Relaxed surfaces of MnGa3Nb11WO36 (P1)

Miller indices refer to the conventional cell with roughly a = 8.5 Å, b = 9.8 Å, c = 7.4 Å, alpha = 88.3°, beta = 85.3°, gamma = 89.9°. A slab's termination, or an adsorbate's site, needn't be the most stable one. Unless it was free, the lattice is the bulk crystal's, which may come from another functional.

A (001) slab (6 Ga, 2 Mn, 22 Nb, 72 O and 2 W atoms, net moment 9.4 μB), relaxed in r2SCAN with the first 44 atoms held:
104
Lattice="8.4943 0 0 0.0012 9.8134 0 0 0 29.7664" pbc="T T F"
O 3.879 3.285 12.446
O 3.86 8.157 12.436
O 6.746 8.802 12.418
O 6.656 3.913 12.518
O 0.849 8.279 12.519
O 0.84 3.548 12.623
Nb 4.965 4.926 12.698
Nb 5.012 9.742 12.75
Nb 2.45 2.311 13.028
Nb 2.405 7.281 13.126
Nb 7.549 2.442 13.267
Nb 7.603 7.357 13.264
O 3.337 0.767 13.509
O 0.593 1.025 13.539
O 3.304 5.67 13.502
O 0.593 5.931 13.478
O 6.099 6.333 13.522
O 6.094 1.396 13.584
O 2.251 3.212 14.835
O 5.133 4.08 14.802
Ga 0.923 4.595 14.822
O 2.233 8.195 14.83
O 5.188 8.954 14.78
O 8.031 8.182 14.949
O 8.038 3.268 14.986
Ga 0.869 9.58 14.951
O 4.069 1.298 16.148
O 6.869 5.693 16.099
O 1.113 5.973 16.095
O 4.12 6.206 16.107
O 6.96 0.84 16.186
O 1.113 1.089 16.265
W 5.25 4.76 16.402
Nb 5.325 9.601 16.437
Nb 2.681 2.321 16.77
Nb 2.622 7.199 16.835
Nb 7.92 7.071 16.946
Nb 7.876 2.303 16.972
O 6.387 3.353 17.192
O 3.748 3.825 17.157
O 6.48 8.147 17.221
O 0.948 8.312 17.218
O 3.683 8.643 17.195
O 0.956 3.583 17.326
O 4.748 4.296 7.217
O 4.717 9.141 7.228
O 0.543 6.772 8.517
O 3.384 1.465 8.619
O 0.53 1.929 8.552
O 6.27 6.096 8.636
O 3.496 6.336 8.631
O 6.334 1.199 8.743
W 4.813 4.93 8.778
Nb 4.728 9.79 8.793
Nb 2.129 2.48 9.474
O 3.267 3.959 9.542
Nb 2.118 7.278 9.469
Nb 7.436 2.418 9.562
O 6.064 3.699 9.576
Nb 7.455 7.319 9.589
O 6.095 8.523 9.627
O 3.101 8.817 9.582
O 0.45 3.881 10.019
O 0.373 8.676 10.016
O 4.836 5.545 11.064
O 1.971 6.331 11.149
O 4.832 0.605 11.151
O 1.994 1.596 11.174
O 7.679 1.645 11.303
O 7.704 6.389 11.268
Ga 0.563 5.018 11.448
Mn 0.438 0.065 11.492
O 5.41 5.601 18.418
Mn 1.152 0.052 18.544
O 5.416 0.654 18.485
O 2.571 1.604 18.594
Ga 1.172 4.894 18.608
O 2.511 6.257 18.572
O 8.205 1.565 18.728
O 8.286 6.2 18.691
O 7.106 8.568 19.833
O 4.402 3.328 19.868
O 7.015 3.708 19.914
O 4.409 8.166 19.913
O 1.345 3.636 19.976
Nb 5.514 4.897 20.03
O 1.367 8.35 19.988
Nb 5.563 9.727 20.058
Nb 3.043 2.241 20.517
Nb 2.998 7.185 20.631
Nb 8.025 2.327 20.701
Nb 8.08 7.233 20.746
O 4.039 0.767 21.039
O 1.226 1.133 21.048
O 3.996 5.674 21.07
O 6.737 1.102 21.174
O 1.231 6.058 21.23
O 6.716 6.07 21.152
Ga 1.364 9.274 21.719
Ga 1.386 4.334 21.769
O 2.795 3.23 22.1
O 8.403 3.34 22.225
O 2.803 8.221 22.171
O 8.371 8.314 22.236

A (110) slab (6 Ga, 2 Mn, 22 Nb, 72 O and 2 W atoms, net moment 10 μB), relaxed in r2SCAN with the first 44 atoms held:
104
Lattice="7.4136 0 0 -0.5497 12.9682 0 0 0 27.2582" pbc="T T F"
O 5.112 6.404 11.36
O 6.176 2.653 11.501
O 0.13 0.386 11.604
Nb 5.724 4.471 11.705
Nb 1.975 4.47 11.787
Mn 0.164 7.348 11.88
O 2.156 12.037 11.88
Nb 1.812 0.838 11.999
O 0.075 5.197 12.012
O 3.708 9.438 12.034
W 5.529 0.935 12.074
Ga 3.798 7.51 12.127
O 1.496 2.777 12.268
Nb 2.005 10.269 12.363
O 3.933 1.457 12.537
Nb 5.704 10.435 12.542
O 4.793 12.128 12.706
O 6.079 8.515 12.862
O 1.387 8.406 13.123
O -0.005 10.938 13.272
O 2.543 5.083 13.432
O 5.225 4.315 13.461
O 6.422 1.292 13.798
O 1.778 0.496 13.948
O 3.8 7.665 14.068
O 2.351 10.391 14.4
O 5 10.131 14.589
O 6.267 6.481 14.71
O 0.267 4.136 14.847
Nb 2.127 8.173 14.909
Nb 5.841 8.251 14.877
O 2.826 2.812 15.095
O 4.353 0.187 15.246
Ga 0.286 11.066 15.167
Nb 1.927 4.595 15.293
O 0.073 9.147 15.347
Nb 5.628 4.653 15.374
Ga 3.732 11.245 15.431
Nb 2.611 1.058 15.532
O 1.542 6.532 15.48
Nb 6.331 1.107 15.621
O 3.974 5.162 15.805
O 5.494 2.779 15.938
O 6.243 12.095 15.949
O 5.991 6.754 7.324
O 3.097 0.604 7.481
O 1.087 5.732 7.771
O 1.069 2.674 7.916
O 6.744 0.84 7.966
O 4.564 11.702 7.992
Nb 1.51 0.874 8.349
O 1.799 8.499 8.305
Nb 5.004 0.724 8.414
O 4.478 2.56 8.543
O 6.604 9.636 8.485
Ga 0.322 4.195 8.577
O 0.713 11.861 8.624
O 3.715 5.807 8.746
Nb 5.639 6.738 8.983
Nb 1.91 6.769 9.024
Nb 0.847 10.058 9.082
Nb 4.623 10.236 9.146
Ga 3.657 4.017 9.21
O 4.467 8.297 9.22
O 6.158 4.701 9.433
O 2.887 10.47 9.646
O 1.759 4.411 9.788
O 0.047 7.086 9.815
O 2.188 1.178 10.049
O 5.131 0.437 10.293
O 5.639 10.682 10.7
O 0.729 9.714 10.984
O 3.825 4.035 11.083
O 2.344 6.744 11.116
O 1.608 11.923 16.245
O 0.673 1.533 16.251
O 2.506 8.824 16.644
O 5.142 8.111 16.68
O 1.782 4.482 17.254
O 6.201 5.026 17.288
O 3.892 11.339 17.367
O 2.957 1.205 17.472
O 5.753 0.764 17.627
O 0.046 8.392 17.894
Mn 1.053 1.69 18.319
Nb 2.158 11.897 18.268
Nb 1.811 8.441 18.401
Nb 5.826 11.987 18.399
W 5.529 8.358 18.464
O 0.3 12.576 18.477
Ga 4.381 1.49 18.69
O 3.816 8.51 18.947
Nb 5.786 4.778 19.048
O 5.953 10.072 18.953
Nb 2.008 4.722 19.082
O 1.756 10.262 19.107
O 5.333 2.952 19.169
O 1.761 6.788 19.186
O 3.835 5.103 19.408
O 5.892 6.904 19.431
O 3.526 0 19.51
O 2.07 2.918 19.477
O 0.084 4.714 19.791
O 5.469 12.569 19.959
